Relaxed structures from a DFT study of Ir on Mo's site in Mo (Im-3m)

They can include metastable forms and reference structures, such as a clean host or a free molecule. Learned potentials proposed many of the starting structures, and made any amorphous part.

A periodic cell (IrMo215), relaxed in r2SCAN:
216
Lattice="-9.4532 9.4532 9.4532 9.4532 -9.4532 9.4532 9.4532 9.4532 -9.4532" pbc="T T T"
Mo 7.857 7.857 -7.857
Mo 6.295 6.295 -6.295
Mo 9.453 6.304 -6.304
Mo 6.304 9.453 -6.304
Mo 4.727 4.727 -4.727
Mo 7.878 4.728 -4.728
Mo 11.028 4.728 -4.728
Mo 4.728 7.878 -4.728
Mo 7.879 7.879 -4.727
Mo 4.728 11.028 -4.728
Mo 3.158 3.158 -3.158
Mo 6.303 3.15 -3.15
Mo 12.603 3.15 -3.15
Mo 3.15 6.303 -3.15
Mo 6.303 6.303 -3.15
Mo 9.453 6.302 -3.151
Mo 6.302 9.453 -3.151
Mo 3.15 12.603 -3.15
Mo 9.453 3.149 -3.149
Mo 3.149 9.453 -3.149
Mo 1.596 1.596 -1.596
Mo 4.726 1.575 -1.575
Mo 7.878 1.575 -1.575
Mo 11.029 1.575 -1.575
Mo 14.181 1.575 -1.575
Mo 1.575 4.726 -1.575
Mo 4.725 4.725 -1.575
Mo 7.877 4.727 -1.576
Mo 11.029 4.727 -1.576
Mo 1.575 7.878 -1.575
Mo 4.727 7.877 -1.576
Mo 7.879 7.879 -1.576
Mo 1.575 11.029 -1.575
Mo 4.727 11.029 -1.576
Mo 1.575 14.181 -1.575
Ir 0 0 0
Mo 3.101 0 0
Mo 6.284 0 0
Mo 9.453 0 0
Mo 12.623 0 0
Mo 15.805 0 0
Mo 0 3.101 0
Mo 3.149 3.149 0
Mo 6.302 3.151 0
Mo 9.453 3.15 0
Mo 12.605 3.151 0
Mo 0 6.284 0
Mo 3.151 6.302 0
Mo 6.304 6.304 0
Mo 9.453 6.303 0
Mo 0 9.453 0
Mo 3.15 9.453 0
Mo 6.303 9.453 0
Mo 0 12.623 0
Mo 3.151 12.605 0
Mo 0 15.805 0
Mo 1.596 -1.596 1.596
Mo 4.726 -1.575 1.575
Mo 7.878 -1.575 1.575
Mo 11.029 -1.575 1.575
Mo 14.181 -1.575 1.575
Mo -1.596 1.596 1.596
Mo 1.596 1.596 1.596
Mo 4.726 1.575 1.575
Mo 7.878 1.575 1.575
Mo 11.029 1.575 1.575
Mo 14.181 1.575 1.575
Mo -1.575 4.726 1.575
Mo 1.575 4.726 1.575
Mo 4.725 4.725 1.575
Mo 7.877 4.727 1.576
Mo 11.029 4.727 1.576
Mo -1.575 7.878 1.575
Mo 1.575 7.878 1.575
Mo 4.727 7.877 1.576
Mo 7.879 7.879 1.576
Mo -1.575 11.029 1.575
Mo 1.575 11.029 1.575
Mo 4.727 11.029 1.576
Mo -1.575 14.181 1.575
Mo 1.575 14.181 1.575
Mo 9.453 -3.149 3.149
Mo 0 0 3.101
Mo 3.149 0 3.149
Mo 0 3.149 3.149
Mo 9.453 3.149 3.149
Mo -3.149 9.453 3.149
Mo 3.149 9.453 3.149
Mo 3.158 -3.158 3.158
Mo 6.303 -3.15 3.15
Mo 12.603 -3.15 3.15
Mo 6.302 0 3.151
Mo 9.453 0 3.15
Mo 12.605 0 3.151
Mo -3.158 3.158 3.158
Mo 3.158 3.158 3.158
Mo 6.303 3.15 3.15
Mo 12.603 3.15 3.15
Mo -3.15 6.303 3.15
Mo 0 6.302 3.151
Mo 3.15 6.303 3.15
Mo 6.303 6.303 3.15
Mo 9.453 6.302 3.151
Mo 0 9.453 3.15
Mo 6.302 9.453 3.151
Mo -3.15 12.603 3.15
Mo 0 12.605 3.151
Mo 3.15 12.603 3.15
Mo 4.727 -4.727 4.727
Mo 7.878 -4.728 4.728
Mo 11.028 -4.728 4.728
Mo 1.575 -1.575 4.726
Mo 4.725 -1.575 4.725
Mo 7.877 -1.576 4.727
Mo 11.029 -1.576 4.727
Mo -1.575 1.575 4.726
Mo 1.575 1.575 4.726
Mo 4.725 1.575 4.725
Mo 7.877 1.576 4.727
Mo 11.029 1.576 4.727
Mo -4.727 4.727 4.727
Mo -1.575 4.725 4.725
Mo 1.575 4.725 4.725
Mo 4.727 4.727 4.727
Mo 7.878 4.728 4.728
Mo 11.028 4.728 4.728
Mo -4.728 7.878 4.728
Mo -1.576 7.877 4.727
Mo 1.576 7.877 4.727
Mo 4.728 7.878 4.728
Mo 7.879 7.879 4.727
Mo -4.728 11.028 4.728
Mo -1.576 11.029 4.727
Mo 1.576 11.029 4.727
Mo 4.728 11.028 4.728
Mo 6.295 -6.295 6.295
Mo 9.453 -6.304 6.304
Mo 3.15 -3.15 6.303
Mo 6.303 -3.15 6.303
Mo 9.453 -3.151 6.302
Mo 0 0 6.284
Mo 3.151 0 6.302
Mo 6.304 0 6.304
Mo 9.453 0 6.303
Mo -3.15 3.15 6.303
Mo 0 3.151 6.302
Mo 3.15 3.15 6.303
Mo 6.303 3.15 6.303
Mo 9.453 3.151 6.302
Mo -6.295 6.295 6.295
Mo -3.15 6.303 6.303
Mo 0 6.304 6.304
Mo 3.15 6.303 6.303
Mo 6.295 6.295 6.295
Mo 9.453 6.304 6.304
Mo -6.304 9.453 6.304
Mo -3.151 9.453 6.302
Mo 0 9.453 6.303
Mo 3.151 9.453 6.302
Mo 6.304 9.453 6.304
Mo 7.857 -7.857 7.857
Mo 4.728 -4.728 7.878
Mo 7.879 -4.727 7.879
Mo 1.575 -1.575 7.878
Mo 4.727 -1.576 7.877
Mo 7.879 -1.576 7.879
Mo -1.575 1.575 7.878
Mo 1.575 1.575 7.878
Mo 4.727 1.576 7.877
Mo 7.879 1.576 7.879
Mo -4.728 4.728 7.878
Mo -1.576 4.727 7.877
Mo 1.576 4.727 7.877
Mo 4.728 4.728 7.878
Mo 7.879 4.727 7.879
Mo -7.857 7.857 7.857
Mo -4.727 7.879 7.879
Mo -1.576 7.879 7.879
Mo 1.576 7.879 7.879
Mo 4.727 7.879 7.879
Mo 7.857 7.857 7.857
Mo 6.304 -6.304 9.453
Mo 6.302 -3.151 9.453
Mo 3.149 -3.149 9.453
Mo 0 0 9.453
Mo 3.15 0 9.453
Mo 6.303 0 9.453
Mo -3.149 3.149 9.453
Mo 3.149 3.149 9.453
Mo 0 3.15 9.453
Mo 6.302 3.151 9.453
Mo -6.304 6.304 9.453
Mo -3.151 6.302 9.453
Mo 0 6.303 9.453
Mo 3.151 6.302 9.453
Mo 6.304 6.304 9.453
Mo 4.728 -4.728 11.028
Mo 1.575 -1.575 11.029
Mo 4.727 -1.576 11.029
Mo -1.575 1.575 11.029
Mo 1.575 1.575 11.029
Mo 4.727 1.576 11.029
Mo -4.728 4.728 11.028
Mo -1.576 4.727 11.029
Mo 1.576 4.727 11.029
Mo 4.728 4.728 11.028
Mo 3.15 -3.15 12.603
Mo 0 0 12.623
Mo 3.151 0 12.605
Mo -3.15 3.15 12.603
Mo 0 3.151 12.605
Mo 3.15 3.15 12.603
Mo 1.575 -1.575 14.181
Mo -1.575 1.575 14.181
Mo 1.575 1.575 14.181
Mo 0 0 15.805
